Relaxed structures: P-3m1 Nd2O3(0001) on P63/mmc MoTe2(0001)

7 cells of Nd2O3(0001) on 9 of MoTe2(0001), with [1-540] along [11-20]; the film is strained by +4.7% and +4.7% in the plane and −7.0% along its normal. The learned potential PET-MAD placed the film on the substrate, for up to three pairs of terminations. DFT then relaxed up to 6 Å on each side of the interface, with the rest of the substrate held and the rest of the film rigid, and the same atoms of each slab alone.

The interface (36 Mo, 56 Nd, 84 O and 72 Te atoms), relaxed in r2SCAN+rVV10:
248
Lattice="10.6375 0 0 -5.3187 9.2123 0 0 0 64" pbc="T T F"
Te 1.768 1.024 7.491
Te 5.314 1.024 7.491
Te 8.86 1.024 7.491
Te -0.005 4.094 7.491
Te 3.541 4.094 7.491
Te 7.087 4.094 7.491
Te -1.778 7.165 7.491
Te 1.768 7.165 7.491
Te 5.314 7.165 7.491
Mo -0.007 2.048 9.281
Mo 3.539 2.048 9.281
Mo 7.085 2.048 9.281
Mo -1.78 5.119 9.281
Mo 1.766 5.119 9.281
Mo 5.312 5.119 9.281
Mo -3.553 8.19 9.281
Mo -0.007 8.19 9.281
Mo 3.539 8.19 9.281
Te 1.767 1.024 11.075
Te 5.313 1.024 11.075
Te 8.859 1.024 11.075
Te -0.006 4.094 11.075
Te 3.54 4.094 11.075
Te 7.086 4.094 11.075
Te -1.779 7.165 11.075
Te 1.767 7.165 11.075
Te 5.313 7.165 11.075
Te 0 2.047 14.553
Te 3.546 2.047 14.553
Te 7.092 2.047 14.553
Te -1.773 5.118 14.553
Te 1.773 5.118 14.553
Te 5.319 5.118 14.553
Te -3.546 8.189 14.553
Te 0 8.189 14.553
Te 3.546 8.189 14.553
Mo 1.773 1.024 16.348
Mo 5.319 1.024 16.348
Mo 8.865 1.024 16.348
Mo 0 4.094 16.348
Mo 3.546 4.094 16.348
Mo 7.092 4.094 16.348
Mo -1.773 7.165 16.348
Mo 1.773 7.165 16.348
Mo 5.319 7.165 16.348
Te 0 2.047 18.143
Te 3.546 2.047 18.143
Te 7.092 2.047 18.143
Te -1.773 5.118 18.143
Te 1.773 5.118 18.143
Te 5.319 5.118 18.143
Te -3.546 8.189 18.143
Te 0 8.189 18.143
Te 3.546 8.189 18.143
Te 1.773 1.024 21.672
Te 5.319 1.024 21.672
Te 8.865 1.024 21.672
Te 0 4.094 21.672
Te 3.546 4.094 21.672
Te 7.092 4.094 21.672
Te -1.773 7.165 21.672
Te 1.773 7.165 21.672
Te 5.319 7.165 21.672
Mo 0 2.047 23.468
Mo 3.546 2.047 23.468
Mo 7.092 2.047 23.468
Mo -1.773 5.118 23.468
Mo 1.773 5.118 23.468
Mo 5.319 5.118 23.468
Mo -3.546 8.189 23.468
Mo 0 8.189 23.468
Mo 3.546 8.189 23.468
Te 1.773 1.024 25.263
Te 5.319 1.024 25.263
Te 8.865 1.024 25.263
Te 0 4.094 25.263
Te 3.546 4.094 25.263
Te 7.092 4.094 25.263
Te -1.773 7.165 25.263
Te 1.773 7.165 25.263
Te 5.319 7.165 25.263
Te 0.001 2.043 28.781
Te 3.553 2.018 28.787
Te 7.093 2.055 28.78
Te -1.76 5.126 28.79
Te 1.786 5.101 28.783
Te 5.318 5.109 28.785
Te -3.563 8.173 28.782
Te -0.001 8.179 28.789
Te 3.525 8.185 28.788
Mo 1.764 1 30.573
Mo 5.339 1.01 30.583
Mo 8.856 1.032 30.573
Mo 0.018 4.09 30.577
Mo 3.556 4.064 30.578
Mo 7.103 4.103 30.578
Mo 1.761 7.143 30.585
Mo -1.781 7.175 30.585
Mo 5.295 7.157 30.58
Te 0.001 2.041 32.371
Te 3.548 2.007 32.363
Te 7.106 2.071 32.376
Te -1.753 5.125 32.366
Te 1.798 5.082 32.377
Te 5.318 5.107 32.366
Te -3.584 8.177 32.376
Te -0.003 8.18 32.386
Te 3.522 8.197 32.364
O 3.722 3.353 35.303
O 4.555 7.218 35.266
O 6.778 0.667 35.373
O 7.507 4.552 35.35
O 0.719 5.904 35.361
O -2.344 8.529 35.485
Nd 4.438 1.14 35.866
Nd 5.26 5.061 35.874
Nd -1.532 6.271 35.857
Nd 2.27 7.72 35.852
Nd 8.131 2.43 36.044
Nd 1.584 3.843 36.042
Nd -4.596 8.813 36.043
O -0.063 1.965 36.129
O 6.003 2.828 37.267
O 3.003 5.476 37.263
O 6.677 6.765 37.279
O 3.546 9.085 37.332
O 2.605 1.555 37.36
O -0.958 4.516 37.361
O -0.01 8.096 37.387
Nd -0.039 1.982 38.621
Nd 6.787 0.556 38.69
Nd 3.802 3.242 38.706
Nd 7.556 4.672 38.698
Nd 0.634 5.967 38.695
Nd 4.449 7.204 38.705
Nd -2.258 8.607 38.68
O 8.328 2.401 39.109
O 1.454 3.72 39.139
O -4.607 9.018 39.123
O 4.568 1.08 39.31
O 5.27 5.031 39.254
O -1.615 6.422 39.301
O 2.201 7.62 39.319
O 6.787 0.655 41.034
O -0.052 1.971 41.034
O 3.747 3.287 41.034
O 7.546 4.603 41.034
O 0.708 5.919 41.034
O 4.507 7.235 41.034
O -2.331 8.551 41.034
Nd 4.509 1.093 41.575
Nd 8.308 2.409 41.575
Nd 1.47 3.725 41.575
Nd 5.269 5.042 41.575
Nd -1.57 6.358 41.575
Nd 2.23 7.674 41.575
Nd -4.609 8.99 41.575
O 9.066 0.215 42.925
O 2.228 1.531 42.925
O 6.027 2.847 42.925
O -0.812 4.163 42.925
O 2.987 5.479 42.925
O -3.851 6.796 42.925
O -0.052 8.112 42.925
Nd 6.789 0.655 44.277
Nd -0.05 1.971 44.277
Nd 3.749 3.287 44.277
Nd 7.548 4.603 44.277
Nd 0.71 5.919 44.277
Nd 4.509 7.235 44.277
Nd -2.329 8.551 44.277
O 4.509 1.093 44.819
O 8.308 2.409 44.819
O 1.47 3.725 44.819
O 5.269 5.041 44.819
O -1.57 6.357 44.819
O 2.229 7.673 44.819
O -4.609 8.989 44.819
O 6.787 0.655 46.596
O -0.052 1.971 46.596
O 3.747 3.287 46.596
O 7.546 4.603 46.596
O 0.708 5.919 46.596
O 4.507 7.235 46.596
O -2.331 8.551 46.596
Nd 4.509 1.093 47.137
Nd 8.308 2.409 47.137
Nd 1.47 3.725 47.137
Nd 5.269 5.042 47.137
Nd -1.57 6.358 47.137
Nd 2.23 7.674 47.137
Nd -4.609 8.99 47.137
O 9.066 0.215 48.486
O 2.228 1.531 48.486
O 6.027 2.847 48.486
O -0.812 4.163 48.486
O 2.987 5.479 48.486
O -3.851 6.796 48.486
O -0.052 8.112 48.486
Nd 6.789 0.655 49.839
Nd -0.05 1.971 49.839
Nd 3.749 3.287 49.839
Nd 7.548 4.603 49.839
Nd 0.71 5.919 49.839
Nd 4.509 7.235 49.839
Nd -2.329 8.551 49.839
O 4.509 1.093 50.38
O 8.308 2.409 50.38
O 1.47 3.725 50.38
O 5.269 5.041 50.38
O -1.57 6.357 50.38
O 2.229 7.673 50.38
O -4.609 8.989 50.38
O 6.788 0.656 52.217
O -0.051 1.972 52.217
O 3.748 3.288 52.217
O 7.547 4.604 52.217
O 0.709 5.92 52.217
O 4.508 7.236 52.217
O -2.33 8.552 52.217
Nd 4.507 1.092 52.825
Nd 8.306 2.408 52.825
Nd 1.468 3.724 52.825
Nd 5.267 5.04 52.825
Nd -1.571 6.356 52.825
Nd 2.228 7.672 52.825
Nd -4.611 8.988 52.825
O 9.07 0.223 54.249
O 2.232 1.539 54.249
O 6.031 2.855 54.249
O -0.808 4.171 54.249
O 2.992 5.487 54.249
O -3.847 6.803 54.249
O -0.048 8.119 54.249
Nd 6.791 0.65 55.734
Nd -0.047 1.966 55.734
Nd 3.752 3.282 55.734
Nd 7.551 4.598 55.734
Nd 0.713 5.914 55.734
Nd 4.512 7.23 55.734
Nd -2.327 8.546 55.734
O 4.511 1.09 56.298
O 8.31 2.406 56.298
O 1.471 3.722 56.298
O 5.27 5.038 56.298
O -1.568 6.354 56.298
O 2.231 7.67 56.298
O -4.607 8.986 56.298

The strained slab of P-3m1 Nd2O3(0001) alone (56 Nd and 84 O atoms), relaxed in r2SCAN+rVV10:
140
Lattice="10.6375 0 0 -5.3187 9.2123 0 0 0 34.56" pbc="T T F"
O 3.735 3.253 6.781
O 7.579 4.596 6.775
O 4.494 7.256 6.783
O 6.796 0.702 7.283
O 0.753 5.88 7.306
O -2.38 8.523 7.284
Nd 5.269 5.035 7.433
Nd 4.424 1.141 7.547
Nd 2.323 7.716 7.55
Nd -1.583 6.246 7.551
Nd 8.165 2.613 7.736
Nd 1.725 3.735 7.743
Nd -4.716 8.755 7.74
O -0.047 1.963 7.826
O 6.023 3.131 8.896
O 3.253 5.335 8.898
O 6.548 6.633 8.895
O 2.682 1.706 9.021
O -1.199 4.449 9.019
O 3.682 8.944 9.023
O -0.051 8.113 9.175
Nd -0.053 1.964 10.311
Nd 6.809 0.493 10.366
Nd 3.835 3.304 10.414
Nd 7.486 4.656 10.415
Nd 0.565 5.974 10.361
Nd 4.488 7.143 10.414
Nd -2.203 8.641 10.365
O 8.309 2.346 10.792
O 1.42 3.746 10.782
O -4.561 9.012 10.785
O 4.615 1.11 10.989
O -1.639 6.431 10.986
O 2.197 7.564 10.986
O 5.269 5.035 11.053
O 6.788 0.648 12.741
O -0.05 1.964 12.741
O 3.749 3.28 12.741
O 7.548 4.596 12.741
O 0.71 5.912 12.741
O 4.509 7.228 12.741
O -2.329 8.544 12.741
Nd 4.511 1.087 13.282
Nd 8.31 2.402 13.282
Nd 1.471 3.719 13.282
Nd 5.271 5.035 13.282
Nd -1.568 6.351 13.282
Nd 2.231 7.667 13.282
Nd -4.607 8.983 13.282
O 9.068 0.208 14.631
O 2.229 1.524 14.631
O 6.028 2.84 14.631
O -0.81 4.157 14.631
O 2.989 5.473 14.631
O -3.849 6.789 14.631
O -0.05 8.105 14.631
Nd 6.79 0.648 15.983
Nd -0.048 1.964 15.983
Nd 3.751 3.28 15.983
Nd 7.55 4.596 15.983
Nd 0.712 5.912 15.983
Nd 4.511 7.228 15.983
Nd -2.327 8.544 15.983
O 4.51 1.086 16.525
O 8.309 2.402 16.525
O 1.471 3.718 16.525
O 5.27 5.034 16.525
O -1.568 6.35 16.525
O 2.231 7.666 16.525
O -4.607 8.982 16.525
O 6.788 0.648 18.303
O -0.05 1.964 18.303
O 3.749 3.28 18.303
O 7.548 4.596 18.303
O 0.71 5.912 18.303
O 4.509 7.228 18.303
O -2.329 8.544 18.303
Nd 4.511 1.087 18.843
Nd 8.31 2.402 18.843
Nd 1.471 3.719 18.843
Nd 5.271 5.035 18.843
Nd -1.568 6.351 18.843
Nd 2.231 7.667 18.843
Nd -4.607 8.983 18.843
O 9.068 0.208 20.193
O 2.229 1.524 20.193
O 6.028 2.84 20.193
O -0.81 4.157 20.193
O 2.989 5.473 20.193
O -3.849 6.789 20.193
O -0.05 8.105 20.193
Nd 6.79 0.648 21.545
Nd -0.048 1.964 21.545
Nd 3.751 3.28 21.545
Nd 7.55 4.596 21.545
Nd 0.712 5.912 21.545
Nd 4.511 7.228 21.545
Nd -2.327 8.544 21.545
O 4.51 1.086 22.087
O 8.309 2.402 22.087
O 1.471 3.718 22.087
O 5.27 5.034 22.087
O -1.568 6.35 22.087
O 2.231 7.666 22.087
O -4.607 8.982 22.087
O 6.789 0.649 23.924
O -0.049 1.965 23.924
O 3.75 3.281 23.924
O 7.549 4.597 23.924
O 0.711 5.913 23.924
O 4.51 7.229 23.924
O -2.329 8.545 23.924
Nd 4.509 1.085 24.532
Nd 8.308 2.401 24.532
Nd 1.47 3.717 24.532
Nd 5.269 5.033 24.532
Nd -1.57 6.349 24.532
Nd 2.229 7.665 24.532
Nd -4.609 8.981 24.532
O 9.072 0.216 25.956
O 2.234 1.532 25.956
O 6.033 2.848 25.956
O -0.806 4.164 25.956
O 2.993 5.48 25.956
O -3.845 6.796 25.956
O -0.046 8.112 25.956
Nd 6.793 0.643 27.441
Nd -0.045 1.959 27.441
Nd 3.754 3.275 27.441
Nd 7.553 4.591 27.441
Nd 0.714 5.907 27.441
Nd 4.513 7.223 27.441
Nd -2.325 8.539 27.441
O 4.512 1.083 28.004
O 8.311 2.399 28.004
O 1.473 3.715 28.004
O 5.272 5.031 28.004
O -1.566 6.347 28.004
O 2.233 7.663 28.004
O -4.606 8.979 28.004
